Tl6SePo2 (C2/m)

The starting structure is a guess, made by putting other elements into another crystal's structure, with its cell estimated from like compounds, by learned potentials and a fit to DFT's volumes.

How was it computed?
Structure relaxed by PBEsol in the program VASP. Also run on that structure: the hybrid HSE06 (VASP). Relaxed separately: the machine-learned potential PET-MAD-S 1.6.

Computing times, on virtual CPUs of a shared AMD EPYC server
Method | k-points | One run
PBEsol (VASP) | 7×4×7 | 4.4 min on 4 CPUs
r2SCAN-L (VASP) | 7×4×7 | 6.6 min on 8 CPUs
HSE12s (VASP) | 4×2×4 | 26 min on 16 CPUs
HSE06 (VASP) | 8×4×8 | 2.7 h on 16 CPUs
PET-MAD-S 1.6 | n/a | under 1 s on 1 CPU
One run is the wall time to compute the 9-atom cell from scratch, at fixed geometry with those k-points, plus any analysis of its bands, orbitals and charges, which differs between methods. HSE06 (VASP) takes its exact exchange from every second k-point along each axis.

Spin-orbit coupling splits the 6p bands of Po by 2 eV or more, so the gaps, masses and densities of states of a method without it are rough. HSE06 tends to make a metal's bands too wide and its moments too large, so a GGA is often nearer to measurement. The density of states is a broadened average over interpolated bands, and can be 20% or more from the value at the Fermi level itself.

Where are the atoms?
Monoclinic, C2/m (No. 12), with a = 17.389 Å, b = 4.552 Å, c = 8.014 Å, β = 90.9°
Se 2a (0, 0, 0)
Tl 4i (0.1501, 0, 0.602), 4i (0.1716, 0, 0.031), 4i (0.4823, 0, 0.248)
Po 4i (0.6658, 0, 0.319)

What does the calculation predict?
Property | PBEsol | HSE06 | PET-MAD-S 1.6
Formation energy (eV/atom) | −0.155 | n/a | −0.335
Volume per atom (Å³) | 35.23 | n/a | 39.18
Bulk modulus (GPa) | n/a | n/a | 13
Density of states at E_F (states/eV per atom) | 0.10 | 0.04 | n/a

It has no band gap in PBEsol, and the states at the Fermi level are mainly Po p, Tl p and Tl s. It has none in HSE06 either. r2SCAN in the program VASP has no result, as its relaxation didn't settle in 14 steps.

What is known of its stability?
At 0 K, PET-MAD-S 1.6 finds no imaginary vibration in a supercell of 36 atoms.